Relaxed structures from a DFT study of an adlayer of CH3 on Hf/N-terminated HfN(100)

They can include metastable forms and reference structures, such as a clean host or a free molecule. Learned potentials proposed many of the starting structures, and made any amorphous part.

A slab (C9H27Hf40N40), relaxed in rev-vdW-DF2 with the first 40 atoms held:
116
Lattice="10.1277 0 0 0 10.1277 0 0 0 25" pbc="T T F"
N 0.01 0 6
Hf 5.074 0 6
N 3.048 1.013 6
Hf 8.112 1.013 6
Hf 1.023 2.026 6
N 6.087 2.026 6
Hf 4.061 3.038 6
N 9.125 3.038 6
N 2.035 4.051 6
Hf 7.099 4.051 6
Hf 0.01 5.064 6
N 5.074 5.064 6
Hf 3.048 6.077 6
N 8.112 6.077 6
N 1.023 7.089 6
Hf 6.087 7.089 6
N 4.061 8.102 6
Hf 9.125 8.102 6
Hf 2.035 9.115 6
N 7.099 9.115 6
Hf 0.01 0 8.265
N 5.074 0 8.265
Hf 3.048 1.013 8.265
N 8.112 1.013 8.265
N 1.023 2.026 8.265
Hf 6.087 2.026 8.265
N 4.061 3.038 8.265
Hf 9.125 3.038 8.265
Hf 2.035 4.051 8.265
N 7.099 4.051 8.265
N 0.01 5.064 8.265
Hf 5.074 5.064 8.265
N 3.048 6.077 8.265
Hf 8.112 6.077 8.265
Hf 1.023 7.089 8.265
N 6.087 7.089 8.265
Hf 4.061 8.102 8.265
N 9.125 8.102 8.265
N 2.035 9.115 8.265
Hf 7.099 9.115 8.265
Hf 5.083 0.026 10.513
Hf 8.113 1.013 10.509
Hf 1.014 1.996 10.514
Hf 4.089 3.029 10.51
Hf 7.104 4.058 10.511
Hf 10.117 5.064 10.513
Hf 3.048 6.077 10.512
Hf 6.106 7.09 10.513
Hf 9.12 8.095 10.511
Hf 2.007 9.123 10.511
N 6.1 2.033 10.577
N 9.128 3.035 10.593
N 5.074 5.076 10.595
N 8.11 6.076 10.588
N 1.022 7.078 10.592
N 7.099 9.118 10.59
N 10.123 10.118 10.579
N 3.049 1.012 10.652
N 2.039 4.036 10.672
N 4.055 8.117 10.671
N 5.127 0.043 12.696
N 0.978 1.98 12.696
N 4.127 3.071 12.694
N 7.107 4.062 12.748
N 0.014 5.048 12.743
N 3.046 6.075 12.723
N 6.078 7.112 12.744
N 1.966 9.084 12.698
N 8.113 1.016 12.762
N 9.115 8.079 12.765
Hf 2.071 3.958 12.857
Hf 4.027 8.191 12.861
Hf 6.098 2.055 12.96
Hf 9.145 3.037 13.025
Hf 5.057 5.115 13.013
Hf 8.109 6.076 13.009
Hf 1.037 7.037 13.003
Hf 7.084 9.12 13.019
Hf 0.002 10.102 12.969
Hf 3.051 1.008 13.154
C 2.625 2.478 14.97
C 3.52 9.64 14.963
H 2.151 3.487 15.104
H 3.921 8.602 15.105
C 6.104 2.214 15.203
C 9.504 3.157 15.227
C 4.698 5.477 15.205
C 7.989 5.967 15.227
C 1.369 6.725 15.208
C 6.856 9.036 15.235
C 10.085 9.992 15.212
H 4.553 6.55 15.443
H 3.598 2.595 15.464
H 1.442 5.653 15.477
H 2.561 9.59 15.497
H 4.241 0.091 15.559
H 9.167 0.351 15.578
H 1.97 1.87 15.611
H 7.077 1.851 15.569
H 10.072 2.312 15.628
H 6.006 3.252 15.555
H 10.009 4.081 15.552
H 3.804 4.974 15.61
H 7.717 4.96 15.572
H 7.241 6.655 15.635
H 2.293 7.182 15.598
H 6.069 8.353 15.595
H 10.041 8.948 15.558
H 5.344 1.629 15.741
H 8.948 6.21 15.711
H 7.798 8.673 15.674
H 6.654 10.014 15.69
H 0.79 0.333 15.755
H 8.537 3.156 15.756
H 5.551 5.165 15.827
H 0.548 7.124 15.824

A slab (C9H27Hf40N40), relaxed in rev-vdW-DF2 with the first 40 atoms held:
116
Lattice="10.1277 0 0 0 10.1277 0 0 0 25" pbc="T T F"
N 0.01 0 6
Hf 5.074 0 6
N 3.048 1.013 6
Hf 8.112 1.013 6
Hf 1.023 2.026 6
N 6.087 2.026 6
Hf 4.061 3.038 6
N 9.125 3.038 6
N 2.035 4.051 6
Hf 7.099 4.051 6
Hf 0.01 5.064 6
N 5.074 5.064 6
Hf 3.048 6.077 6
N 8.112 6.077 6
N 1.023 7.089 6
Hf 6.087 7.089 6
N 4.061 8.102 6
Hf 9.125 8.102 6
Hf 2.035 9.115 6
N 7.099 9.115 6
Hf 0.01 0 8.265
N 5.074 0 8.265
Hf 3.048 1.013 8.265
N 8.112 1.013 8.265
N 1.023 2.026 8.265
Hf 6.087 2.026 8.265
N 4.061 3.038 8.265
Hf 9.125 3.038 8.265
Hf 2.035 4.051 8.265
N 7.099 4.051 8.265
N 0.01 5.064 8.265
Hf 5.074 5.064 8.265
N 3.048 6.077 8.265
Hf 8.112 6.077 8.265
Hf 1.023 7.089 8.265
N 6.087 7.089 8.265
Hf 4.061 8.102 8.265
N 9.125 8.102 8.265
N 2.035 9.115 8.265
Hf 7.099 9.115 8.265
Hf 5.054 -0.001 10.513
Hf 8.113 1.013 10.512
Hf 1.042 2.026 10.513
Hf 4.056 3.031 10.511
Hf 7.072 4.059 10.51
Hf 0.019 5.092 10.514
Hf 3.047 6.077 10.509
Hf 6.078 7.061 10.513
Hf 9.154 8.093 10.511
Hf 2.04 9.122 10.511
N 0.011 0.011 10.593
N 3.05 1.014 10.587
N 6.086 2.013 10.594
N 2.033 4.053 10.592
N 5.061 5.055 10.577
N 1.037 7.098 10.579
N 4.062 8.099 10.59
N 9.121 3.054 10.672
N 8.111 6.077 10.65
N 7.105 9.1 10.672
N 8.114 1.014 12.723
N 1.017 2.041 12.744
N 4.053 3.025 12.748
N 7.031 4.017 12.692
N 0.057 5.109 12.695
N 6.035 7.046 12.696
N 9.193 8.132 12.699
N 5.082 10.104 12.743
N 3.048 6.073 12.762
N 2.045 9.138 12.765
Hf 9.089 3.132 12.861
Hf 7.133 9.024 12.858
Hf 10.122 0.052 13.004
Hf 3.05 1.013 13.008
Hf 6.102 1.972 13.012
Hf 2.015 4.053 13.025
Hf 5.063 5.034 12.961
Hf 1.031 7.115 12.969
Hf 4.078 8.097 13.019
Hf 8.11 6.076 13.152
C 8.549 4.585 14.963
C 7.655 7.552 14.966
H 9.019 3.578 15.114
H 7.25 8.59 15.099
C 9.784 0.355 15.21
C 3.156 1.109 15.226
C 6.453 1.606 15.204
C 1.667 3.931 15.228
C 5.061 4.868 15.203
C 1.091 7.222 15.213
C 4.33 8.177 15.233
H 6.603 0.533 15.438
H 9.726 1.427 15.485
H 7.575 4.479 15.46
H 8.617 7.613 15.494
H 3.898 0.414 15.636
H 3.433 2.112 15.577
H 7.341 2.114 15.616
H 1.152 3.013 15.555
H 5.143 3.827 15.55
H 1.111 4.783 15.634
H 4.094 5.245 15.573
H 9.206 5.202 15.593
H 2.012 6.737 15.575
H 6.941 6.978 15.573
H 1.134 8.266 15.558
H 5.105 8.876 15.59
H 8.851 10.038 15.591
H 2.193 0.87 15.703
H 5.831 5.437 15.743
H 4.556 7.2 15.68
H 3.384 8.519 15.683
H 5.595 1.91 15.822
H 2.637 3.921 15.751
H 0.262 6.75 15.76
H 0.468 10.068 15.828

A slab (C9H27Hf40N40), relaxed in rev-vdW-DF2 with the first 40 atoms held:
116
Lattice="10.1277 0 0 0 10.1277 0 0 0 25" pbc="T T F"
N 0.01 0 6
Hf 5.074 0 6
N 3.048 1.013 6
Hf 8.112 1.013 6
Hf 1.023 2.026 6
N 6.087 2.026 6
Hf 4.061 3.038 6
N 9.125 3.038 6
N 2.035 4.051 6
Hf 7.099 4.051 6
Hf 0.01 5.064 6
N 5.074 5.064 6
Hf 3.048 6.077 6
N 8.112 6.077 6
N 1.023 7.089 6
Hf 6.087 7.089 6
N 4.061 8.102 6
Hf 9.125 8.102 6
Hf 2.035 9.115 6
N 7.099 9.115 6
Hf 0.01 0 8.265
N 5.074 0 8.265
Hf 3.048 1.013 8.265
N 8.112 1.013 8.265
N 1.023 2.026 8.265
Hf 6.087 2.026 8.265
N 4.061 3.038 8.265
Hf 9.125 3.038 8.265
Hf 2.035 4.051 8.265
N 7.099 4.051 8.265
N 0.01 5.064 8.265
Hf 5.074 5.064 8.265
N 3.048 6.077 8.265
Hf 8.112 6.077 8.265
Hf 1.023 7.089 8.265
N 6.087 7.089 8.265
Hf 4.061 8.102 8.265
N 9.125 8.102 8.265
N 2.035 9.115 8.265
Hf 7.099 9.115 8.265
Hf 5.055 0 10.514
Hf 8.112 1.012 10.512
Hf 1.043 2.026 10.513
Hf 4.057 3.031 10.511
Hf 7.07 4.061 10.511
Hf 0.02 5.092 10.512
Hf 3.05 6.076 10.509
Hf 6.078 7.061 10.514
Hf 9.153 8.094 10.51
Hf 2.041 9.121 10.511
N 0.011 0.013 10.594
N 3.047 1.012 10.587
N 6.086 2.014 10.593
N 2.035 4.054 10.59
N 5.06 5.055 10.579
N 1.036 7.098 10.576
N 4.064 8.1 10.593
N 9.12 3.053 10.671
N 8.114 6.076 10.65
N 7.104 9.099 10.673
N 8.111 1.011 12.723
N 1.015 2.049 12.743
N 7.033 4.022 12.699
N 0.062 5.107 12.696
N 6.04 7.043 12.695
N 9.194 8.137 12.692
N 2.044 9.127 12.748
N 5.08 10.111 12.744
N 4.052 3.015 12.765
N 3.05 6.08 12.763
Hf 9.092 3.128 12.855
Hf 7.137 9.021 12.864
Hf 10.123 0.053 13.014
Hf 3.047 1.012 13.007
Hf 6.103 1.973 13.003
Hf 2.02 4.056 13.019
Hf 5.066 5.038 12.97
Hf 1.035 7.119 12.96
Hf 4.082 8.1 13.025
Hf 8.115 6.077 13.152
C 8.57 4.601 14.966
C 7.677 7.568 14.963
H 8.97 3.56 15.093
H 7.205 8.575 15.118
C 9.758 0.417 15.204
C 2.918 0.907 15.225
C 6.429 1.663 15.21
C 1.783 3.975 15.234
C 5.016 4.931 15.213
C 1.034 7.282 15.203
C 4.432 8.223 15.229
H 9.617 1.492 15.435
H 6.511 0.593 15.485
H 7.61 4.541 15.497
H 8.651 7.673 15.459
H 2.167 1.594 15.63
H 7.347 2.132 15.6
H 0.994 3.295 15.595
H 4.985 3.887 15.561
H 9.289 5.168 15.575
H 4.091 5.406 15.577
H 2.006 6.918 15.572
H 7.021 6.948 15.59
H 4.991 7.372 15.633
H 0.938 8.321 15.553
H 4.946 9.142 15.554
H 2.649 10.028 15.572
H 8.861 10.048 15.609
H 3.876 1.155 15.709
H 2.723 3.61 15.677
H 1.584 4.956 15.684
H 0.272 6.701 15.741
H 0.48 0.104 15.829
H 5.601 2.056 15.821
H 5.841 5.413 15.758
H 3.463 8.23 15.753

A slab (C10H30Hf40N40), relaxed in rev-vdW-DF2 with the first 40 atoms held:
120
Lattice="10.1277 0 0 0 10.1277 0 0 0 25" pbc="T T F"
N 0.01 0 6
Hf 5.074 0 6
N 3.048 1.013 6
Hf 8.112 1.013 6
Hf 1.023 2.026 6
N 6.087 2.026 6
Hf 4.061 3.038 6
N 9.125 3.038 6
N 2.035 4.051 6
Hf 7.099 4.051 6
Hf 0.01 5.064 6
N 5.074 5.064 6
Hf 3.048 6.077 6
N 8.112 6.077 6
N 1.023 7.089 6
Hf 6.087 7.089 6
N 4.061 8.102 6
Hf 9.125 8.102 6
Hf 2.035 9.115 6
N 7.099 9.115 6
Hf 0.01 0 8.265
N 5.074 0 8.265
Hf 3.048 1.013 8.265
N 8.112 1.013 8.265
N 1.023 2.026 8.265
Hf 6.087 2.026 8.265
N 4.061 3.038 8.265
Hf 9.125 3.038 8.265
Hf 2.035 4.051 8.265
N 7.099 4.051 8.265
N 0.01 5.064 8.265
Hf 5.074 5.064 8.265
N 3.048 6.077 8.265
Hf 8.112 6.077 8.265
Hf 1.023 7.089 8.265
N 6.087 7.089 8.265
Hf 4.061 8.102 8.265
N 9.125 8.102 8.265
N 2.035 9.115 8.265
Hf 7.099 9.115 8.265
Hf 5.074 -0.001 10.519
Hf 8.112 1.015 10.519
Hf 1.024 2.026 10.518
Hf 4.064 3.04 10.518
Hf 7.099 4.053 10.52
Hf 0.009 5.065 10.516
Hf 3.05 6.077 10.516
Hf 6.087 7.089 10.52
Hf 9.122 8.102 10.518
Hf 2.034 9.116 10.517
N 0.009 0.005 10.595
N 3.05 1.009 10.595
N 6.084 2.024 10.593
N 9.126 3.043 10.593
N 2.036 4.05 10.585
N 5.076 5.064 10.589
N 8.111 6.078 10.589
N 1.022 7.091 10.585
N 4.06 8.099 10.593
N 7.102 9.118 10.593
N 1.03 2.034 12.743
N 4.061 3.037 12.744
N 7.099 4.048 12.749
N 0.018 5.075 12.75
N 3.041 6.067 12.75
N 6.088 7.094 12.749
N 9.125 8.105 12.745
N 2.029 9.109 12.743
N 8.109 1.031 12.754
N 5.077 10.112 12.755
Hf 0.009 0.002 13.039
Hf 3.049 1.013 13.039
Hf 6.083 2.03 13.033
Hf 9.126 3.034 13.036
Hf 2.035 4.05 13.014
Hf 1.023 7.093 13.014
Hf 4.06 8.108 13.036
Hf 7.103 9.112 13.034
Hf 5.072 5.07 13.051
Hf 8.114 6.072 13.051
C 0.015 0.343 15.227
C 3.031 0.678 15.228
C 5.856 1.895 15.236
C 9.087 3.35 15.23
C 2.146 3.914 15.225
C 5.216 4.968 15.243
C 7.976 6.177 15.244
C 0.92 7.241 15.224
C 4.105 7.798 15.23
C 7.327 9.248 15.237
H 0.71 1.14 15.506
H 3.07 3.404 15.52
H 9.59 4.277 15.53
H 3.593 6.878 15.535
H 10.12 7.746 15.517
H 2.341 10.005 15.507
H 7.469 0.157 15.552
H 4.013 0.412 15.626
H 9.161 0.622 15.616
H 5.713 0.859 15.553
H 4.99 2.457 15.61
H 8.062 3.419 15.613
H 5.924 4.211 15.594
H 7.608 5.221 15.62
H 5.588 5.924 15.614
H 7.267 6.934 15.594
H 5.131 7.72 15.609
H 8.192 8.688 15.612
H 1.316 3.36 15.68
H 2.174 4.908 15.699
H 0.904 6.252 15.706
H 1.745 7.808 15.672
H 2.708 1.574 15.776
H 6.738 2.257 15.784
H 9.566 2.532 15.779
H 4.269 4.788 15.761
H 8.924 6.363 15.759
H 3.638 8.624 15.777
H 6.444 8.887 15.785
H 0.327 9.576 15.782

A slab (C10H30Hf40N40), relaxed in rev-vdW-DF2 with the first 40 atoms held:
120
Lattice="10.1277 0 0 0 10.1277 0 0 0 25" pbc="T T F"
N 0.01 0 6
Hf 5.074 0 6
N 3.048 1.013 6
Hf 8.112 1.013 6
Hf 1.023 2.026 6
N 6.087 2.026 6
Hf 4.061 3.038 6
N 9.125 3.038 6
N 2.035 4.051 6
Hf 7.099 4.051 6
Hf 0.01 5.064 6
N 5.074 5.064 6
Hf 3.048 6.077 6
N 8.112 6.077 6
N 1.023 7.089 6
Hf 6.087 7.089 6
N 4.061 8.102 6
Hf 9.125 8.102 6
Hf 2.035 9.115 6
N 7.099 9.115 6
Hf 0.01 0 8.265
N 5.074 0 8.265
Hf 3.048 1.013 8.265
N 8.112 1.013 8.265
N 1.023 2.026 8.265
Hf 6.087 2.026 8.265
N 4.061 3.038 8.265
Hf 9.125 3.038 8.265
Hf 2.035 4.051 8.265
N 7.099 4.051 8.265
N 0.01 5.064 8.265
Hf 5.074 5.064 8.265
N 3.048 6.077 8.265
Hf 8.112 6.077 8.265
Hf 1.023 7.089 8.265
N 6.087 7.089 8.265
Hf 4.061 8.102 8.265
N 9.125 8.102 8.265
N 2.035 9.115 8.265
Hf 7.099 9.115 8.265
Hf 5.075 0 10.519
Hf 8.114 1.014 10.521
Hf 1.021 2.025 10.521
Hf 4.059 3.038 10.519
Hf 7.1 4.049 10.518
Hf 0.009 5.062 10.516
Hf 3.049 6.078 10.518
Hf 6.086 7.088 10.518
Hf 9.126 8.104 10.516
Hf 2.035 9.117 10.518
N 0.012 0.001 10.589
N 3.051 1.01 10.594
N 6.084 2.028 10.594
N 9.123 3.037 10.589
N 2.031 4.052 10.594
N 5.069 5.063 10.596
N 8.111 6.076 10.586
N 1.024 7.09 10.586
N 4.065 8.103 10.595
N 7.104 9.114 10.594
N 8.109 1.014 12.747
N 1.026 2.024 12.747
N 7.096 4.051 12.744
N 3.041 6.083 12.743
N 6.094 7.083 12.743
N 2.038 9.115 12.744
N 5.09 0.003 12.754
N 4.044 3.035 12.754
N 10.126 5.071 12.75
N 9.136 8.095 12.75
Hf 3.044 1.008 13.034
Hf 6.091 2.031 13.034
Hf 2.042 4.053 13.034
Hf 5.072 5.062 13.041
Hf 8.11 6.076 13.013
Hf 1.025 7.09 13.013
Hf 4.062 8.104 13.041
Hf 7.093 9.113 13.033
Hf 9.131 3.04 13.051
Hf 0.004 10.126 13.051
C 0.13 0.151 15.241
C 3.188 0.778 15.236
C 5.943 2.26 15.236
C 9.001 2.886 15.241
C 1.717 3.999 15.228
C 4.722 5.077 15.227
C 7.971 5.974 15.226
C 1.159 7.192 15.226
C 4.408 8.088 15.228
C 7.414 9.166 15.228
H 0.788 4.499 15.527
H 7.439 5.064 15.525
H 3.922 5.77 15.505
H 5.207 7.395 15.506
H 1.69 8.101 15.527
H 8.342 8.666 15.528
H 7.478 0.064 15.611
H 9.293 0.49 15.624
H 4.223 0.635 15.554
H 0.866 0.883 15.583
H 8.264 2.154 15.581
H 4.908 2.402 15.553
H 9.964 2.547 15.625
H 1.652 2.973 15.61
H 6.507 3.123 15.613
H 4.448 4.095 15.619
H 4.682 9.069 15.621
H 2.623 10.043 15.612
H 8.965 5.92 15.697
H 1.69 6.348 15.681
H 7.44 6.818 15.681
H 0.165 7.244 15.695
H 6.306 1.375 15.78
H 2.825 1.663 15.78
H 8.783 3.828 15.755
H 2.533 4.48 15.777
H 5.618 5.393 15.78
H 3.512 7.771 15.779
H 6.597 8.684 15.776
H 0.346 9.337 15.756

A slab (C10H30Hf40N40), relaxed in rev-vdW-DF2 with the first 40 atoms held:
120
Lattice="10.1277 0 0 0 10.1277 0 0 0 25" pbc="T T F"
N 0.01 0 6
Hf 5.074 0 6
N 3.048 1.013 6
Hf 8.112 1.013 6
Hf 1.023 2.026 6
N 6.087 2.026 6
Hf 4.061 3.038 6
N 9.125 3.038 6
N 2.035 4.051 6
Hf 7.099 4.051 6
Hf 0.01 5.064 6
N 5.074 5.064 6
Hf 3.048 6.077 6
N 8.112 6.077 6
N 1.023 7.089 6
Hf 6.087 7.089 6
N 4.061 8.102 6
Hf 9.125 8.102 6
Hf 2.035 9.115 6
N 7.099 9.115 6
Hf 0.01 0 8.265
N 5.074 0 8.265
Hf 3.048 1.013 8.265
N 8.112 1.013 8.265
N 1.023 2.026 8.265
Hf 6.087 2.026 8.265
N 4.061 3.038 8.265
Hf 9.125 3.038 8.265
Hf 2.035 4.051 8.265
N 7.099 4.051 8.265
N 0.01 5.064 8.265
Hf 5.074 5.064 8.265
N 3.048 6.077 8.265
Hf 8.112 6.077 8.265
Hf 1.023 7.089 8.265
N 6.087 7.089 8.265
Hf 4.061 8.102 8.265
N 9.125 8.102 8.265
N 2.035 9.115 8.265
Hf 7.099 9.115 8.265
Hf 8.113 1.014 10.518
Hf 1.022 2.024 10.518
Hf 4.062 3.04 10.516
Hf 7.099 4.054 10.518
Hf 0.012 5.064 10.519
Hf 3.05 6.077 10.521
Hf 6.085 7.089 10.521
Hf 9.123 8.102 10.519
Hf 2.036 9.112 10.518
Hf 5.073 10.126 10.516
N 3.047 1.012 10.586
N 6.088 2.026 10.586
N 9.129 3.039 10.595
N 2.04 4.05 10.594
N 5.075 5.065 10.589
N 8.115 6.074 10.594
N 1.02 7.092 10.594
N 4.06 8.101 10.589
N 7.095 9.116 10.594
N 0.006 10.127 10.595
N 8.105 1.019 12.743
N 1.03 2.019 12.743
N 7.102 4.051 12.744
N 3.046 6.079 12.748
N 6.09 7.087 12.748
N 2.033 9.115 12.744
N 5.063 0.007 12.751
N 4.072 3.031 12.751
N 0.027 5.067 12.754
N 9.108 8.099 12.754
Hf 3.046 1.012 13.012
Hf 6.089 2.026 13.012
Hf 9.126 3.039 13.041
Hf 2.029 4.049 13.034
Hf 8.108 6.072 13.033
Hf 1.027 7.094 13.033
Hf 7.106 9.117 13.034
Hf 0.009 10.127 13.041
Hf 5.067 5.062 13.051
Hf 4.067 8.104 13.051
C 9.793 0.014 15.227
C 2.9 0.911 15.225
C 6.235 2.127 15.225
C 9.47 3.025 15.227
C 2.345 4.1 15.229
C 5.182 5.206 15.242
C 8.25 5.843 15.235
C 0.885 7.324 15.235
C 3.953 7.96 15.242
C 6.789 9.066 15.229
H 8.994 0.706 15.507
H 0.141 2.333 15.507
H 6.746 3.049 15.525
H 3.27 3.593 15.53
H 5.865 9.573 15.53
H 2.389 10.117 15.525
H 9.743 4.007 15.619
H 7.689 4.978 15.61
H 2.418 5.125 15.611
H 4.222 5.569 15.614
H 9.285 5.704 15.555
H 5.934 5.916 15.597
H 3.201 7.25 15.597
H 9.978 7.462 15.555
H 4.913 7.598 15.614
H 6.716 8.041 15.61
H 1.446 8.189 15.61
H 9.52 9.159 15.619
H 3.891 0.885 15.703
H 6.79 1.294 15.673
H 2.345 1.744 15.673
H 5.244 2.153 15.703
H 0.562 0.329 15.778
H 8.573 2.709 15.778
H 1.524 3.626 15.777
H 5.366 4.256 15.754
H 1.252 6.44 15.779
H 7.883 6.726 15.779
H 3.769 8.91 15.754
H 7.61 9.54 15.777

A slab (C10H30Hf40N40), relaxed in rev-vdW-DF2 with the first 40 atoms held:
120
Lattice="10.1277 0 0 0 10.1277 0 0 0 25" pbc="T T F"
N 0.01 0 6
Hf 5.074 0 6
N 3.048 1.013 6
Hf 8.112 1.013 6
Hf 1.023 2.026 6
N 6.087 2.026 6
Hf 4.061 3.038 6
N 9.125 3.038 6
N 2.035 4.051 6
Hf 7.099 4.051 6
Hf 0.01 5.064 6
N 5.074 5.064 6
Hf 3.048 6.077 6
N 8.112 6.077 6
N 1.023 7.089 6
Hf 6.087 7.089 6
N 4.061 8.102 6
Hf 9.125 8.102 6
Hf 2.035 9.115 6
N 7.099 9.115 6
Hf 0.01 0 8.265
N 5.074 0 8.265
Hf 3.048 1.013 8.265
N 8.112 1.013 8.265
N 1.023 2.026 8.265
Hf 6.087 2.026 8.265
N 4.061 3.038 8.265
Hf 9.125 3.038 8.265
Hf 2.035 4.051 8.265
N 7.099 4.051 8.265
N 0.01 5.064 8.265
Hf 5.074 5.064 8.265
N 3.048 6.077 8.265
Hf 8.112 6.077 8.265
Hf 1.023 7.089 8.265
N 6.087 7.089 8.265
Hf 4.061 8.102 8.265
N 9.125 8.102 8.265
N 2.035 9.115 8.265
Hf 7.099 9.115 8.265
Hf 5.073 0.002 10.518
Hf 8.114 1.013 10.519
Hf 1.024 2.026 10.521
Hf 4.059 3.038 10.521
Hf 7.098 4.051 10.519
Hf 0.011 5.061 10.518
Hf 3.047 6.075 10.516
Hf 6.087 7.091 10.517
Hf 9.124 8.101 10.517
Hf 2.036 9.116 10.515
N 3.05 1.014 10.589
N 6.089 2.023 10.594
N 9.122 3.041 10.594
N 2.034 4.05 10.589
N 5.069 5.065 10.594
N 8.108 6.075 10.596
N 1.021 7.089 10.586
N 4.062 8.102 10.586
N 7.103 9.116 10.595
N 0.014 10.127 10.594
N 5.076 -0.001 12.744
N 1.02 2.027 12.747
N 4.064 3.036 12.747
N 0.006 5.063 12.744
N 3.036 6.084 12.75
N 6.079 7.096 12.743
N 9.131 8.096 12.743
N 2.046 9.108 12.75
N 8.129 1.015 12.754
N 7.082 4.048 12.753
Hf 6.083 2.02 13.033
Hf 9.129 3.043 13.033
Hf 5.08 5.066 13.034
Hf 8.11 6.075 13.04
Hf 1.02 7.089 13.013
Hf 4.063 8.103 13.012
Hf 7.1 9.116 13.04
Hf 0.004 10.126 13.032
Hf 3.042 1.011 13.05
Hf 2.042 4.052 13.052
C 0.318 0.046 15.227
C 3.161 1.16 15.24
C 6.221 1.785 15.235
C 8.978 3.268 15.236
C 1.908 3.898 15.241
C 4.75 5.007 15.227
C 7.755 6.083 15.226
C 0.874 6.982 15.225
C 4.192 8.2 15.225
C 7.44 9.093 15.228
H 3.822 5.508 15.528
H 0.343 6.07 15.52
H 6.955 6.775 15.504
H 8.239 8.4 15.506
H 4.72 9.111 15.532
H 1.245 9.671 15.528
H 5.655 0.923 15.61
H 0.384 1.071 15.612
H 2.196 1.502 15.619
H 7.256 1.641 15.554
H 3.899 1.888 15.588
H 1.168 3.168 15.582
H 7.942 3.406 15.552
H 2.87 3.555 15.627
H 4.684 3.981 15.607
H 9.539 4.131 15.613
H 7.481 5.1 15.615
H 7.711 10.074 15.626
H 1.865 6.932 15.701
H 4.726 7.356 15.679
H 0.337 7.823 15.68
H 3.197 8.246 15.693
H 3.371 0.216 15.753
H 9.342 2.383 15.779
H 5.859 2.67 15.779
H 1.694 4.84 15.757
H 5.567 5.486 15.779
H 8.649 6.398 15.783
H 6.541 8.774 15.774
H 9.626 9.693 15.772

A slab (C11H33Hf40N40), relaxed in rev-vdW-DF2 with the first 40 atoms held:
124
Lattice="10.1277 0 0 0 10.1277 0 0 0 25" pbc="T T F"
N 0.01 0 6
Hf 5.074 0 6
N 3.048 1.013 6
Hf 8.112 1.013 6
Hf 1.023 2.026 6
N 6.087 2.026 6
Hf 4.061 3.038 6
N 9.125 3.038 6
N 2.035 4.051 6
Hf 7.099 4.051 6
Hf 0.01 5.064 6
N 5.074 5.064 6
Hf 3.048 6.077 6
N 8.112 6.077 6
N 1.023 7.089 6
Hf 6.087 7.089 6
N 4.061 8.102 6
Hf 9.125 8.102 6
Hf 2.035 9.115 6
N 7.099 9.115 6
Hf 0.01 0 8.265
N 5.074 0 8.265
Hf 3.048 1.013 8.265
N 8.112 1.013 8.265
N 1.023 2.026 8.265
Hf 6.087 2.026 8.265
N 4.061 3.038 8.265
Hf 9.125 3.038 8.265
Hf 2.035 4.051 8.265
N 7.099 4.051 8.265
N 0.01 5.064 8.265
Hf 5.074 5.064 8.265
N 3.048 6.077 8.265
Hf 8.112 6.077 8.265
Hf 1.023 7.089 8.265
N 6.087 7.089 8.265
Hf 4.061 8.102 8.265
N 9.125 8.102 8.265
N 2.035 9.115 8.265
Hf 7.099 9.115 8.265
Hf 5.045 0.015 10.53
Hf 8.107 1.007 10.504
Hf 1.036 2.013 10.526
Hf 4.063 3.045 10.549
Hf 7.076 4.067 10.527
Hf 0.009 5.055 10.512
Hf 6.079 7.096 10.54
Hf 9.123 8.096 10.521
N 3.042 1.014 10.602
N 6.093 2.029 10.587
N 9.114 3.037 10.581
N 5.08 5.067 10.579
Hf 3.074 6.073 10.557
N 4.057 8.109 10.594
Hf 2.037 9.117 10.552
N 7.091 9.122 10.578
N 0.009 10.121 10.573
N 2.04 4.047 10.659
N 8.106 6.076 10.653
N 1.023 7.077 10.662
N 10.099 5.006 12.643
N 5.075 0.018 12.742
N 8.128 0.999 12.712
N 0.942 1.99 12.67
N 4.104 3.035 12.746
N 7.089 4.04 12.706
N 3.151 6.086 12.69
N 6.073 7.173 12.694
N 9.086 8.159 12.674
N 2.029 9.103 12.782
Hf 6.071 2.029 12.953
Hf 9.102 3.036 12.974
Hf 2.055 4.081 13.048
Hf 4.016 8.127 12.98
Hf 7.079 9.143 13.002
Hf 0.006 10.098 12.951
Hf 8.147 6.1 13.077
Hf 0.951 6.918 13.113
Hf 2.993 1.169 13.293
Hf 5.228 5.117 13.344
C 1.994 2.713 14.917
H 1.039 3.277 14.865
C 1.784 5.58 14.882
C 6.809 5.996 14.944
H 7.277 6.991 14.932
H 2.744 5.045 14.983
C 9.586 6.908 14.975
H 1.578 1.72 15.131
C 6.54 1.995 15.128
H 2.14 6.594 15.138
H 8.828 7.675 15.141
C 9.108 3.507 15.192
H 0.365 7.501 15.238
C 4.021 7.768 15.219
C 0.184 10.06 15.212
H 5.814 6.328 15.268
C 7.1 9.198 15.257
C 3.646 0.645 15.385
H 7.516 1.564 15.364
H 6.568 3.025 15.477
H 4.293 3.358 15.476
H 8.123 3.83 15.53
C 4.7 4.368 15.481
H 6.15 9.7 15.485
H 4.503 10.106 15.452
H 9.816 4.251 15.566
H 4.008 6.741 15.591
H 3.123 8.251 15.644
H 9.597 9.345 15.627
H 1.168 9.733 15.579
H 7.86 9.908 15.597
H 10.086 0.885 15.715
H 9.309 2.576 15.749
H 1.151 5.252 15.709
H 4.877 8.255 15.703
H 5.803 1.485 15.752
H 2.51 3.048 15.82
H 7.238 5.43 15.777
H 9.514 6.154 15.765
H 3.9 1.555 15.944
H 2.83 0.181 15.96
H 7.145 8.352 15.954
H 5.609 4.323 16.091
H 4.031 4.988 16.098
